Relaxed point defects in P2O3 (P21/m)

Each is one defect in a periodic cell, named by the atoms that it adds and removes. Nearby atoms may have rearranged, and its site needn't be the most stable one. Unless it was free, the lattice is the bulk crystal's, which may come from another functional.

Ge in place of one P atom (GeO36P23, charge +2, atomic moments summing to 0.6 μB), loosely relaxed in r2SCAN+rVV10:
60
Lattice="-6.2175 7.6917 0.2087 2.0228 7.6917 -6.2859 -4.1947 -7.6917 -6.0771" pbc="T T T"
P -3.97 3.401 -11.53
O -2.378 0.705 -10.838
O -2.405 3.194 -10.818
O -4.828 0.637 -10.206
O -4.851 3.165 -10.17
P -2.146 1.94 -9.917
O -3.2 -1.856 -9.728
O -3.234 5.622 -9.419
Ge -6.023 9.719 -9.439
P -7.776 5.909 -9.289
P -4.929 1.885 -9.155
O -3.143 1.919 -8.752
P -4.364 -1.959 -8.57
O -4.511 9.555 -8.488
O -1.38 4.348 -8.295
O -7.602 4.633 -8.273
O -1.348 6.89 -8.31
P -4.292 5.687 -8.16
O -7.73 7.17 -8.196
O -3.778 -3.209 -7.675
O -3.92 -0.691 -7.608
O -3.71 4.432 -7.266
O -3.649 6.951 -7.318
P -2.402 -0.42 -6.995
P -8.451 4.35 -6.904
P -2.083 7.12 -6.869
P -8.009 -0.509 -6.82
P -2.139 4.194 -6.816
O -2.098 -1.891 -6.368
O -1.815 5.669 -6.177
O 0.11 9.627 -6.149
O -7.873 -1.886 -6.034
O -6.059 9.52 -6.024
O -6.445 2.05 -5.922
P 0.251 8.139 -5.499
P -5.826 11.014 -5.375
P -5.803 8.069 -5.287
P -6.562 0.628 -5.244
P -6.351 3.532 -5.11
O -4.258 10.832 -4.851
O -4.24 8.311 -4.768
O -7.829 0.63 -4.304
O -5.349 0.621 -4.177
O -0.385 3.152 -4.148
O -7.647 3.473 -4.137
O -5.184 3.107 -4.01
O -6.589 8.33 -3.864
P -3.702 9.605 -3.928
P -3.49 5.64 -3.158
O -5.123 5.869 -3.173
P -3.606 -2.049 -3.066
P -0.221 1.928 -3.062
P -5.105 1.817 -3.016
O -4.772 9.633 -2.696
O -3.109 6.963 -2.141
O -3.375 4.445 -2.036
P -6.168 5.986 -1.922
O -5.388 7.228 -1.067
O -5.667 4.706 -1.018
P -4.133 4.333 -0.593

Ge in place of one P atom (GeO36P23, charge -1), loosely relaxed in HSE06:
60
Lattice="-6.2175 7.6917 0.2087 2.0228 7.6917 -6.2859 -4.1947 -7.6917 -6.0771" pbc="T T T"
P -3.965 3.407 -11.523
O -2.452 0.531 -11.068
O -4.784 0.675 -10.128
O -4.791 3.176 -10.118
Ge -1.666 1.934 -10.011
O -3.325 -1.943 -9.547
O -3.321 5.81 -9.518
P -7.908 5.767 -9.145
P -4.7 9.624 -9.105
P -4.647 1.922 -9.047
O -3.094 1.923 -8.738
P -4.468 -1.934 -8.382
O -1.553 4.531 -8.293
P -4.45 5.802 -8.338
O -1.53 7.027 -8.283
O -7.778 4.518 -8.084
O -7.783 7.013 -8.085
O -3.918 -3.189 -7.483
O -3.932 -0.698 -7.457
O -3.911 4.55 -7.434
O -3.887 7.042 -7.432
P -2.405 -0.464 -6.91
P -2.379 4.315 -6.9
P -2.335 7.247 -6.871
P -8.606 -0.46 -6.675
P -8.616 4.3 -6.692
O -2.173 -1.928 -6.218
O -2.13 5.77 -6.204
O 0.001 9.628 -6.133
O -8.378 -1.916 -5.985
O -6.272 9.606 -5.968
O -6.271 1.927 -5.948
P 0.166 3.378 -5.492
P 0.236 8.15 -5.46
P -6.033 0.465 -5.272
P -6.022 3.388 -5.275
P -6.046 8.143 -5.283
O -4.482 -4.351 -4.77
O -4.493 0.672 -4.729
O -4.484 3.171 -4.73
O -4.521 8.36 -4.714
O -4.525 10.859 -4.717
O -0.664 0.663 -4.102
O -0.671 3.163 -4.104
O -6.842 0.676 -3.868
O -6.833 3.188 -3.871
P -3.941 1.92 -3.822
P -3.971 9.612 -3.804
O -5.299 5.752 -3.259
P -3.709 -1.909 -3.058
P -0.542 1.914 -3.043
P -3.663 5.761 -3.03
O -5.071 1.926 -2.648
O -5.124 9.609 -2.637
P -6.452 5.748 -2.093
O -3.542 4.515 -1.976
O -3.557 7.016 -1.985
O -5.909 4.513 -1.176
O -5.922 7.012 -1.201
P -4.372 4.298 -0.578

Ge in place of one P atom (GeO36P23, atomic moments summing to 0.6 μB), loosely relaxed in HSE06:
60
Lattice="-6.2175 7.6917 0.2087 2.0228 7.6917 -6.2859 -4.1947 -7.6917 -6.0771" pbc="T T T"
P -4.053 3.527 -11.513
O -2.786 0.457 -11.232
O -5.056 0.757 -10.183
Ge -1.779 1.824 -10.127
O -4.86 3.269 -10.108
O -3.407 -1.956 -9.542
O -3.179 5.888 -9.391
P -7.986 5.748 -9.17
P -4.617 9.616 -9.094
P -4.752 2.018 -9.046
O -3.202 1.863 -8.843
P -4.52 -1.955 -8.347
O -1.457 4.489 -8.261
P -4.269 5.941 -8.174
O -1.26 6.989 -8.216
O -7.824 4.512 -8.105
O -7.85 7.011 -8.132
O -3.952 -3.2 -7.455
O -3.972 -0.699 -7.454
O -3.763 4.649 -7.31
O -3.56 7.137 -7.269
P -2.434 -0.462 -6.929
P -2.237 4.284 -6.839
P -1.997 7.181 -6.802
P -8.696 -0.454 -6.706
P -8.635 4.298 -6.696
O -2.186 -1.923 -6.237
O -0.243 9.736 -6.177
O -1.856 5.735 -6.132
O -8.461 -1.9 -6.003
O -6.213 9.572 -5.98
O -6.267 1.874 -5.938
P 0.186 3.34 -5.491
P -0.077 8.341 -5.469
P -6.017 3.352 -5.3
P -5.974 8.115 -5.286
P -6.018 0.419 -5.249
O -4.581 -4.417 -4.826
O -4.47 3.143 -4.772
O -4.469 0.641 -4.734
O -4.466 8.359 -4.68
O -4.518 10.86 -4.684
O -0.633 0.617 -4.128
O -0.682 3.12 -4.125
P -3.899 1.907 -3.867
O -6.802 3.158 -3.875
O -6.795 0.65 -3.827
P -3.973 9.62 -3.753
O -5.287 5.74 -3.306
P -0.562 1.87 -3.068
P -3.568 -1.941 -3.017
P -3.658 5.781 -3.034
O -4.997 1.924 -2.656
O -5.15 9.598 -2.617
P -6.462 5.722 -2.172
O -3.548 4.538 -1.977
O -3.604 7.04 -1.987
O -5.998 6.995 -1.262
O -5.94 4.489 -1.236
P -4.422 4.319 -0.607

Ge in place of one P atom (GeO36P23, charge +1), loosely relaxed in HSE06:
60
Lattice="-6.2175 7.6917 0.2087 2.0228 7.6917 -6.2859 -4.1947 -7.6917 -6.0771" pbc="T T T"
P -4.571 3.149 -11.571
O -2.662 0.808 -11.388
Ge -1.897 2.239 -10.385
O -4.883 0.567 -10.215
O -5.303 3.072 -10.227
O -3.228 -1.891 -9.713
O -3.471 5.839 -9.536
P -7.821 5.751 -9.201
P -4.789 1.769 -9.094
O -3.263 2.089 -9.056
P -4.419 -1.838 -8.6
O -1.685 4.487 -8.423
P -4.58 5.76 -8.339
O -7.723 7.027 -8.177
O -1.662 6.983 -8.248
O -7.794 4.513 -8.128
O -3.977 -3.092 -7.659
O -3.9 -0.595 -7.669
O -4.032 4.452 -7.525
O -4.012 6.952 -7.372
P -2.389 -0.417 -7.028
P -2.487 4.177 -7.024
O -3.075 11.955 -6.894
P -8.716 4.354 -6.782
P -2.469 7.1 -6.821
P -8.329 -0.337 -6.545
O -2.26 -1.878 -6.316
O -0.555 9.54 -6.287
O -2.235 5.592 -6.244
O -6.163 2.259 -5.949
O -6.255 9.399 -5.895
O -7.693 -1.736 -5.786
P 0.066 8.049 -5.578
P 0.21 3.19 -5.479
P -5.975 0.754 -5.379
O -5.182 -4.088 -5.183
P -5.901 3.657 -5.141
P -6.109 7.962 -5.139
O -4.455 0.838 -4.793
O -4.376 3.338 -4.597
O -4.506 10.652 -4.644
O -4.588 8.141 -4.528
O -0.67 3.071 -4.105
O -0.749 0.562 -3.982
O -6.821 0.851 -3.98
P -3.885 2.001 -3.787
O -6.752 3.343 -3.776
P -4.026 9.432 -3.673
P -3.858 -1.878 -3.091
P -0.612 1.864 -2.992
P -3.46 5.847 -2.942
P -6.664 2.007 -2.833
O -5.063 5.482 -2.827
O -5.034 1.952 -2.622
O -5.199 9.505 -2.525
O -3.422 7.115 -1.914
O -2.947 4.649 -1.802
P -6.054 5.372 -1.546
O -5.618 6.722 -0.77
P -3.597 4.58 -0.4

Ru in place of one P atom (O36P23Ru, charge -3), loosely relaxed in r2SCAN+rVV10:
60
Lattice="-6.2175 7.6917 0.2087 2.0228 7.6917 -6.2859 -4.1947 -7.6917 -6.0771" pbc="T T T"
O -3.52 2.463 -11.86
P -3.751 0.874 -11.421
P -2.998 3.756 -10.99
O -1.674 0.847 -10.677
O -3.279 -1.919 -9.761
O -4.147 1.02 -9.804
P -1.017 1.88 -9.775
O -3.844 3.5 -9.594
P -7.848 5.75 -9.308
Ru -5.052 9.487 -9.324
O -3.043 6.6 -8.907
P -3.759 2.137 -8.669
P -4.444 -2.014 -8.597
O -2.145 2.004 -8.507
P -1.515 6.806 -8.467
O -7.776 4.383 -8.386
O -7.737 6.855 -8.106
P -4.488 6.565 -8.046
O -3.927 -3.34 -7.793
O -4.737 8.044 -7.7
O -3.898 -0.859 -7.573
O -1.493 8.09 -7.465
O -1.428 5.585 -7.354
P -8.59 4.033 -6.999
P -2.389 -0.729 -6.932
O -3.799 5.984 -6.578
O -2.77 12.438 -6.574
O -2.184 -2.251 -6.367
O -6.529 1.507 -6.357
P -2.368 5.528 -5.995
O -6.377 9.439 -6.002
P -6.212 3.048 -5.862
P -1.797 8.433 -5.875
P -6.261 0.054 -5.575
P 0.155 3.185 -5.518
O -4.633 2.875 -5.378
P -6.188 7.941 -5.366
O -1.833 6.885 -5.246
O -4.675 0.37 -5.131
O -4.688 8.076 -4.701
O -4.55 10.577 -4.72
O -6.998 3.203 -4.538
P -4.052 1.688 -4.361
O -7.105 0.152 -4.286
O -3.542 -4.357 -4.226
O -0.832 0.477 -4.173
O -0.724 3.011 -4.142
P -4.087 9.295 -3.786
O -5.658 5.424 -3.611
P -4.064 5.558 -3.241
P -0.711 1.718 -3.115
O -4.962 1.801 -3.105
P -6.932 5.043 -2.638
O -5.29 9.354 -2.643
O -3.838 4.128 -2.485
O -6.341 3.646 -1.898
O -4.181 6.548 -1.942
O -6.585 6.088 -1.4
P -4.762 3.42 -1.321
P -5.147 6.312 -0.609

Ru in place of one P atom (O36P23Ru, charge -2, atomic moments summing to 0.9 μB), loosely relaxed in r2SCAN+rVV10:
60
Lattice="-6.2175 7.6917 0.2087 2.0228 7.6917 -6.2859 -4.1947 -7.6917 -6.0771" pbc="T T T"
O -3.886 1.968 -12.093
P -3.664 0.496 -11.402
P -3.633 3.42 -11.366
O -2.139 0.678 -10.845
O -5.18 7.756 -10.265
O -4.516 0.694 -10.006
O -4.496 3.202 -9.977
P -1.475 1.913 -9.904
O -3.218 -1.93 -9.583
O -3.228 5.757 -9.514
Ru -5.614 9.591 -9.279
P -7.785 5.724 -9.155
P -4.333 1.936 -8.932
O -2.704 1.919 -8.743
P -4.375 -1.935 -8.403
P -4.41 5.782 -8.379
O -1.537 7.172 -8.301
O -1.411 4.673 -8.183
O -7.693 4.44 -8.133
O -7.646 6.941 -8.059
O -3.854 -3.201 -7.522
O -3.817 -0.689 -7.482
O -3.935 7.081 -7.49
O -3.798 4.585 -7.392
P -2.293 -0.536 -6.886
P -2.418 7.42 -6.945
P -8.557 -0.525 -6.764
P -2.277 4.486 -6.801
P -8.497 4.206 -6.708
O -2.096 -2.004 -6.217
O -2.113 5.992 -6.17
O -8.403 -2.029 -6.113
O -6.262 9.678 -5.985
O -6.67 1.846 -5.763
P 0.2 3.439 -5.473
P -6.349 3.391 -5.276
P -6.054 8.187 -5.334
P -6.316 0.308 -5.236
O -4.512 8.367 -4.755
O -4.815 3.148 -4.697
O -4.478 10.878 -4.704
O -4.787 0.623 -4.649
O -4.134 -4.504 -4.522
O -0.674 0.691 -4.139
O -0.64 3.204 -4.079
O -7.226 3.687 -4.024
P -3.948 9.597 -3.813
P -4.388 1.904 -3.65
O -5.375 5.782 -3.377
P -3.744 5.7 -3.176
P -0.535 1.92 -3.051
P -3.617 -1.824 -3.027
O -5.525 1.907 -2.59
O -5.101 9.585 -2.646
P -6.528 5.765 -2.203
O -3.636 4.435 -2.135
O -3.553 6.944 -2.115
O -6.024 4.491 -1.295
O -5.926 6.993 -1.275
P -4.494 4.215 -0.752

Ru in place of one P atom (O36P23Ru, charge -1), loosely relaxed in r2SCAN+rVV10:
60
Lattice="-6.2175 7.6917 0.2087 2.0228 7.6917 -6.2859 -4.1947 -7.6917 -6.0771" pbc="T T T"
O -3.823 1.974 -12.073
P -3.612 0.494 -11.396
P -3.587 3.431 -11.356
O -2.075 0.684 -10.823
O -4.454 0.705 -9.996
O -4.439 3.195 -9.965
P -1.49 1.923 -9.899
O -3.203 -1.894 -9.6
O -3.259 5.757 -9.495
P -7.772 5.751 -9.161
Ru -5.568 9.594 -9.21
P -4.298 1.936 -8.912
O -2.65 1.923 -8.72
P -4.38 -1.905 -8.442
P -4.42 5.75 -8.339
O -1.568 7.174 -8.291
O -7.703 4.454 -8.154
O -1.422 4.67 -8.18
O -7.638 6.958 -8.043
O -3.876 -3.197 -7.569
O -3.82 -0.685 -7.486
O -3.963 7.069 -7.469
O -3.802 4.567 -7.364
P -2.3 -0.545 -6.869
P -2.44 7.42 -6.926
P -8.59 -0.531 -6.803
P -8.55 4.206 -6.763
P -2.268 4.484 -6.781
O -2.119 -2.031 -6.229
O -2.118 5.992 -6.161
O -8.437 -2.022 -6.126
O -6.252 9.671 -5.998
O -6.553 1.834 -5.901
P 0.207 3.438 -5.477
P -6.277 3.344 -5.311
P -6.055 8.183 -5.317
P -6.27 0.348 -5.247
O -4.787 3.134 -4.657
O -4.516 8.362 -4.74
O -4.477 10.876 -4.703
O -4.778 0.609 -4.603
O -4.077 -4.493 -4.499
O -0.682 0.701 -4.134
O -0.64 3.209 -4.09
O -7.27 3.474 -4.102
O -7.275 0.278 -4.042
P -3.947 9.597 -3.806
P -4.377 1.893 -3.601
O -5.435 5.759 -3.38
P -3.795 5.67 -3.2
P -3.642 -1.817 -3.019
P -0.538 1.935 -3.048
O -5.531 1.907 -2.55
O -5.105 9.595 -2.641
P -6.569 5.779 -2.192
O -3.693 4.418 -2.141
O -3.592 6.923 -2.148
O -6.074 4.496 -1.289
O -5.962 7.009 -1.283
P -4.535 4.213 -0.747

Ru in place of one P atom (O36P23Ru, charge +1), loosely relaxed in r2SCAN+rVV10:
60
Lattice="-6.2175 7.6917 0.2087 2.0228 7.6917 -6.2859 -4.1947 -7.6917 -6.0771" pbc="T T T"
O -2.168 0.518 -10.766
O -1.833 2.961 -10.611
O -4.62 0.742 -10.285
O -5.446 7.796 -10.272
O -4.334 3.231 -10.189
O -3.082 -1.926 -9.89
P -1.691 1.642 -9.709
O -3.245 5.829 -9.669
P -7.673 5.642 -9.432
P -4.553 1.951 -9.18
O -4.748 10.147 -8.894
P -4.326 -1.968 -8.809
O -2.944 1.771 -8.711
P -4.479 5.772 -8.598
O -7.672 4.329 -8.456
Ru -6.13 8.583 -8.534
O -1.548 4.624 -8.298
O -1.604 7.127 -8.258
O -7.506 6.853 -8.193
O -3.904 -3.33 -7.998
O -3.762 -0.84 -7.743
O -4.08 7.117 -7.669
O -3.973 4.564 -7.609
P -8.645 3.994 -7.163
P -2.298 -0.767 -7.022
P -2.469 4.386 -6.958
P -8.346 -0.056 -6.861
P -2.531 7.331 -6.927
O -2.144 -2.305 -6.521
O -6.347 9.248 -6.389
O -2.348 5.852 -6.248
O -8.035 -1.471 -6.109
P 0.17 3.147 -6.037
O -5.57 -5.704 -5.932
P 0.562 8.174 -5.502
P -6.123 7.856 -5.425
O -4.522 10.631 -5.278
P -5.301 -4.304 -5.146
O -6.964 2.308 -5.12
P -6.443 0.676 -4.98
O -4.585 8.154 -4.958
O -0.644 3.086 -4.623
O -0.73 0.614 -4.313
P -3.97 9.5 -4.217
P -6.855 3.481 -4.061
O -5.109 1.012 -3.878
O -5.183 3.488 -3.84
P -0.535 1.98 -3.402
O -5.329 6.044 -3.181
P -3.664 5.995 -3.163
P -3.643 -1.791 -3.051
O -5.104 9.65 -3.032
P -5.145 2.204 -2.894
O -3.434 7.351 -2.227
O -3.392 4.836 -2.044
P -6.347 6.054 -1.897
O -4.286 2.177 -1.736
O -5.748 7.391 -1.137
O -5.687 4.854 -0.999
P -4.091 4.696 -0.559

Ru in place of one P atom (O36P23Ru, atomic moments summing to 1 μB), loosely relaxed in r2SCAN+rVV10:
60
Lattice="-6.2175 7.6917 0.2087 2.0228 7.6917 -6.2859 -4.1947 -7.6917 -6.0771" pbc="T T T"
O -3.949 1.987 -12.146
P -3.748 3.438 -11.415
O -2.184 0.713 -10.881
O -2.198 3.211 -10.819
O -4.584 0.679 -10.089
O -4.601 3.188 -10.031
P -1.698 1.942 -9.94
O -3.184 -1.885 -9.67
O -3.276 5.709 -9.42
P -7.759 5.759 -9.207
Ru -5.751 9.623 -9.129
P -4.488 1.91 -9.006
O -2.82 1.91 -8.775
O -3.719 9.612 -8.589
P -4.371 -1.899 -8.525
O -1.39 4.511 -8.272
O -7.695 4.463 -8.199
P -4.369 5.657 -8.198
O -1.499 7.026 -8.217
O -7.633 6.987 -8.101
O -3.89 -3.2 -7.642
O -3.828 -0.681 -7.551
O -3.736 4.402 -7.33
O -3.838 6.912 -7.285
P -2.307 -0.544 -6.924
P -8.551 -0.35 -6.859
P -8.583 4.216 -6.836
P -2.168 4.261 -6.839
P -2.287 7.191 -6.791
O -2.129 -2.033 -6.288
O -6.126 9.596 -6.183
O -8.363 -1.798 -6.106
O -1.957 5.721 -6.134
O -6.385 1.882 -5.807
P 0.29 3.388 -5.653
P -5.955 8.128 -5.41
P 0.46 8.197 -5.408
P -6.221 0.404 -5.103
P -6.205 3.374 -5.146
O -4.433 8.338 -4.814
O -4.407 10.858 -4.846
O -4.839 0.637 -4.286
O -0.606 0.702 -4.255
O -4.827 3.149 -4.322
O -0.57 3.19 -4.273
O -7.369 3.391 -4.063
O -7.384 0.43 -4.02
P -3.882 9.604 -3.912
O -5.414 5.81 -3.343
P -4.488 1.906 -3.218
P -0.469 1.952 -3.189
P -3.765 5.746 -3.187
P -3.647 -1.892 -3.019
O -5.044 9.629 -2.751
O -3.558 7.047 -2.191
O -3.625 4.547 -2.072
P -6.522 5.872 -2.134
O -5.926 7.158 -1.294
O -5.989 4.637 -1.192
P -4.439 4.406 -0.654

Ru in place of one P atom (O36P23Ru, charge +2, atomic moments summing to 2.5 μB), loosely relaxed in r2SCAN+rVV10:
60
Lattice="-6.2175 7.6917 0.2087 2.0228 7.6917 -6.2859 -4.1947 -7.6917 -6.0771" pbc="T T T"
O -3.97 2.102 -12.145
P -3.778 3.537 -11.383
O -2.208 0.772 -10.939
O -4.596 0.735 -10.12
P -1.759 1.974 -9.983
O -4.596 3.239 -9.988
O -3.25 -1.864 -9.674
P -7.822 5.78 -9.254
O -3.165 5.603 -9.23
Ru -5.64 9.621 -9.206
P -4.503 1.93 -9.004
O -2.813 1.922 -8.786
O -3.733 9.562 -8.608
P -4.412 -1.889 -8.503
O -7.73 4.477 -8.25
O -1.118 4.534 -8.216
O -1.413 7.061 -8.192
O -7.664 7.003 -8.14
P -4.18 5.507 -7.949
O -3.904 -3.201 -7.637
O -3.845 -0.674 -7.534
O -3.355 4.306 -7.075
O -3.669 6.809 -7.096
P -2.314 -0.538 -6.944
P -8.532 -0.405 -6.882
P -8.588 4.228 -6.873
P -1.782 4.394 -6.778
P -2.127 7.244 -6.731
O -2.117 -2.032 -6.318
O -6.314 9.571 -6.19
O -8.417 -1.848 -6.129
O -1.611 5.792 -6.055
O -6.412 1.834 -5.859
P 0.018 3.271 -5.615
P 0.417 8.289 -5.461
P -6.004 8.079 -5.386
P -6.277 0.362 -5.162
P -6.194 3.325 -5.228
O -4.491 8.441 -4.865
O -4.67 10.964 -4.922
O -4.223 -4.415 -4.516
O -4.852 3.08 -4.352
O -4.915 0.56 -4.298
O -0.8 3.133 -4.262
O -0.643 0.649 -4.231
O -7.363 3.384 -4.107
O -7.447 0.409 -4.042
P -3.995 9.73 -3.977
O -5.395 5.813 -3.393
P -4.497 1.843 -3.29
P -3.749 5.694 -3.196
P -0.546 1.885 -3.143
P -3.555 -1.854 -2.994
O -5.129 9.701 -2.793
P -6.523 5.921 -2.207
O -3.529 6.994 -2.199
O -3.695 4.482 -2.084
O -6.081 4.657 -1.254
O -5.9 7.183 -1.344
P -4.543 4.368 -0.681

Ru in place of one P atom (O36P23Ru, charge +3), loosely relaxed in r2SCAN+rVV10:
60
Lattice="-6.2175 7.6917 0.2087 2.0228 7.6917 -6.2859 -4.1947 -7.6917 -6.0771" pbc="T T T"
O -4.116 1.585 -11.742
P -3.804 3.042 -11.06
O -2.295 2.707 -10.35
O -2.583 0.206 -10.329
O -6.119 7.323 -10.229
O -4.983 0.392 -9.683
O -4.736 2.922 -9.716
P -2.056 1.432 -9.421
O -3.475 5.432 -9.223
P -1.862 5.81 -9.228
O -3.141 -2.355 -8.703
P -4.85 1.675 -8.67
Ru -6.33 8.56 -8.551
P -7.712 5.388 -8.547
O -3.201 1.551 -8.303
P -4.573 5.823 -8.096
O -4.333 7.494 -8.045
P -2.804 8.243 -7.868
O -1.482 5.337 -7.703
O -7.5 6.821 -7.634
P -4.211 -2.246 -7.479
O -7.424 4.304 -7.259
P -8.044 -1.095 -6.809
O -3.607 -0.916 -6.756
O -3.804 5.405 -6.722
O -6.062 9.568 -6.621
O -2.305 7.424 -6.548
O -3.474 -3.41 -6.406
P -2.078 -0.456 -6.408
P -2.231 5.792 -6.314
P -5.522 11.19 -6.341
P -8.178 4.414 -5.897
O -4.043 10.887 -5.707
O -7.889 1.578 -5.534
P -5.969 8.376 -5.425
O -7.868 5.821 -5.318
P -4.357 2.11 -5.231
O -0.152 3.755 -5.185
P -7.329 0.088 -5.117
O -5.85 0.157 -5.092
O -5.842 3.083 -5.143
P 0.124 7.794 -4.961
O -4.424 8.546 -4.986
P -7.278 2.782 -4.701
O -0.517 1.407 -4.407
P -3.663 9.912 -4.44
O -3.735 2.292 -3.926
P -0.178 2.893 -3.782
P -3.41 6.331 -3.52
O -5.057 6.252 -3.446
O -4.767 10.4 -3.334
O -7.483 2.576 -3.242
O -3.006 4.847 -2.998
O -4.001 -0.263 -2.726
P -6.017 5.625 -2.277
O -5.209 4.239 -1.982
O -3.188 7.175 -2.021
P -3.609 3.933 -1.773
O -5.394 6.57 -0.948
O -3.369 5.145 -0.512

Ru in place of one P atom (O36P23Ru, charge +2, atomic moments summing to 2.5 μB), loosely relaxed in HSE06:
60
Lattice="-6.2175 7.6917 0.2087 2.0228 7.6917 -6.2859 -4.1947 -7.6917 -6.0771" pbc="T T T"
O -3.976 2.109 -12.147
P -3.78 3.539 -11.392
O -2.22 0.779 -10.96
O -4.591 0.751 -10.139
P -1.781 1.977 -10.015
O -4.589 3.233 -10.003
O -3.251 -1.865 -9.649
O -3.145 5.601 -9.209
P -7.834 5.78 -9.232
Ru -5.601 9.611 -9.223
P -4.496 1.932 -9.021
O -2.814 1.925 -8.811
O -3.75 9.567 -8.632
P -4.408 -1.889 -8.485
O -7.742 4.483 -8.236
O -1.117 4.549 -8.193
O -1.41 7.057 -8.171
O -7.677 6.991 -8.122
P -4.158 5.505 -7.937
O -3.901 -3.194 -7.627
O -3.842 -0.685 -7.519
O -3.339 4.315 -7.065
O -3.652 6.799 -7.084
P -2.319 -0.549 -6.934
P -8.533 -0.401 -6.878
P -8.594 4.229 -6.865
P -1.776 4.397 -6.761
P -2.122 7.239 -6.717
O -2.125 -2.037 -6.315
O -6.334 9.579 -6.181
O -8.416 -1.842 -6.13
O -1.612 5.792 -6.048
O -6.405 1.821 -5.868
P -0.003 3.273 -5.614
P 0.413 8.3 -5.474
P -6.014 8.092 -5.397
P -6.186 3.307 -5.25
P -6.256 0.356 -5.177
O -4.513 8.465 -4.878
O -4.701 10.962 -4.92
O -4.233 -4.412 -4.534
O -4.855 3.072 -4.364
O -4.909 0.565 -4.299
O -0.815 3.119 -4.268
O -0.648 0.652 -4.247
O -7.355 3.345 -4.117
O -7.427 0.427 -4.043
P -4.018 9.74 -3.985
O -5.376 5.807 -3.38
P -4.504 1.844 -3.318
P -0.563 1.876 -3.158
P -3.74 5.693 -3.175
P -3.544 -1.853 -2.966
O -5.155 9.701 -2.816
P -6.504 5.915 -2.205
O -3.53 6.986 -2.185
O -3.69 4.488 -2.067
O -5.889 7.17 -1.348
O -6.06 4.665 -1.249
P -4.536 4.379 -0.672

Ru in place of one P atom (O36P23Ru, charge +1), loosely relaxed in HSE06:
60
Lattice="-6.2175 7.6917 0.2087 2.0228 7.6917 -6.2859 -4.1947 -7.6917 -6.0771" pbc="T T T"
O -2.192 0.538 -10.78
O -1.863 2.97 -10.624
O -4.625 0.759 -10.293
O -5.468 7.825 -10.263
O -4.348 3.229 -10.193
O -3.075 -1.914 -9.859
P -1.712 1.653 -9.737
O -3.225 5.819 -9.636
P -7.672 5.674 -9.404
P -4.556 1.957 -9.188
P -4.314 -1.961 -8.786
O -2.95 1.776 -8.735
P -4.452 5.773 -8.567
Ru -6.158 8.606 -8.549
O -7.664 4.369 -8.429
O -1.539 4.615 -8.28
O -7.523 6.884 -8.187
O -1.585 7.101 -8.238
O -3.881 -3.307 -7.972
O -3.761 -0.829 -7.731
O -3.951 4.562 -7.592
O -4.036 7.094 -7.64
P -8.625 4.035 -7.142
P -2.305 -0.737 -7.018
P -8.333 -0.078 -6.871
P -2.455 4.376 -6.948
P -2.51 7.31 -6.914
O -2.14 -2.264 -6.514
O -6.347 9.256 -6.396
O -2.325 5.834 -6.242
O -8.016 -1.486 -6.126
P 0.157 3.142 -6.038
O -5.593 -5.688 -5.927
P 0.544 8.195 -5.507
P -6.131 7.874 -5.437
O -4.548 10.626 -5.27
O -6.927 2.283 -5.158
P -5.323 -4.294 -5.145
P -6.444 0.658 -4.97
O -4.605 8.168 -4.96
O -0.66 3.076 -4.635
O -0.739 0.625 -4.332
P -3.998 9.503 -4.213
P -6.827 3.451 -4.105
O -5.126 0.99 -3.883
O -5.169 3.459 -3.857
P -0.552 1.981 -3.418
O -5.318 6.02 -3.176
P -3.663 5.983 -3.168
P -3.63 -1.808 -3.028
O -5.132 9.654 -3.042
P -5.165 2.185 -2.91
O -6.783 2.445 -2.657
O -3.434 7.327 -2.236
O -3.388 4.83 -2.053
P -6.326 6.039 -1.894
O -4.328 2.152 -1.736
O -5.728 7.366 -1.141
O -5.662 4.85 -0.998
P -4.074 4.688 -0.572

Ru in place of one P atom (O36P23Ru, atomic moments summing to 1 μB), loosely relaxed in HSE06:
60
Lattice="-6.2175 7.6917 0.2087 2.0228 7.6917 -6.2859 -4.1947 -7.6917 -6.0771" pbc="T T T"
O -3.938 1.99 -12.148
P -3.741 3.438 -11.426
O -2.188 0.722 -10.893
O -4.568 0.694 -10.109
P -1.708 1.944 -9.962
O -4.584 3.177 -10.049
O -3.182 -1.89 -9.648
O -3.266 5.715 -9.404
P -7.766 5.759 -9.187
Ru -5.723 9.622 -9.155
P -4.478 1.91 -9.021
O -2.818 1.912 -8.799
O -3.743 9.615 -8.604
P -4.37 -1.909 -8.516
O -1.404 4.526 -8.258
O -7.703 4.471 -8.182
P -4.36 5.663 -8.194
O -1.504 7.022 -8.199
O -7.654 6.973 -8.082
O -3.881 -3.2 -7.639
O -3.831 -0.7 -7.543
O -3.733 4.415 -7.33
O -3.829 6.906 -7.28
P -2.322 -0.552 -6.913
P -8.532 -0.353 -6.847
P -8.585 4.216 -6.827
P -2.178 4.266 -6.835
P -2.29 7.185 -6.781
O -2.146 -2.037 -6.287
O -6.128 9.593 -6.176
O -8.343 -1.795 -6.101
O -1.969 5.719 -6.132
O -6.384 1.885 -5.827
P 0.29 3.378 -5.659
P -5.958 8.131 -5.414
P 0.468 8.202 -5.422
P -6.212 3.364 -5.158
P -6.224 0.42 -5.118
O -4.449 8.345 -4.813
O -4.421 10.844 -4.848
O -4.223 -4.485 -4.546
O -4.85 0.646 -4.295
O -0.609 0.706 -4.27
O -4.843 3.149 -4.328
O -0.572 3.178 -4.291
O -7.385 3.374 -4.076
O -7.395 0.45 -4.035
P -3.9 9.6 -3.914
O -5.389 5.808 -3.314
P -4.52 1.91 -3.247
P -0.482 1.95 -3.21
P -3.749 5.743 -3.164
P -3.647 -1.886 -3
O -5.068 9.627 -2.77
O -3.548 7.038 -2.173
P -6.494 5.872 -2.115
O -3.613 4.554 -2.049
O -5.897 7.149 -1.28
O -5.959 4.65 -1.172
P -4.421 4.414 -0.638
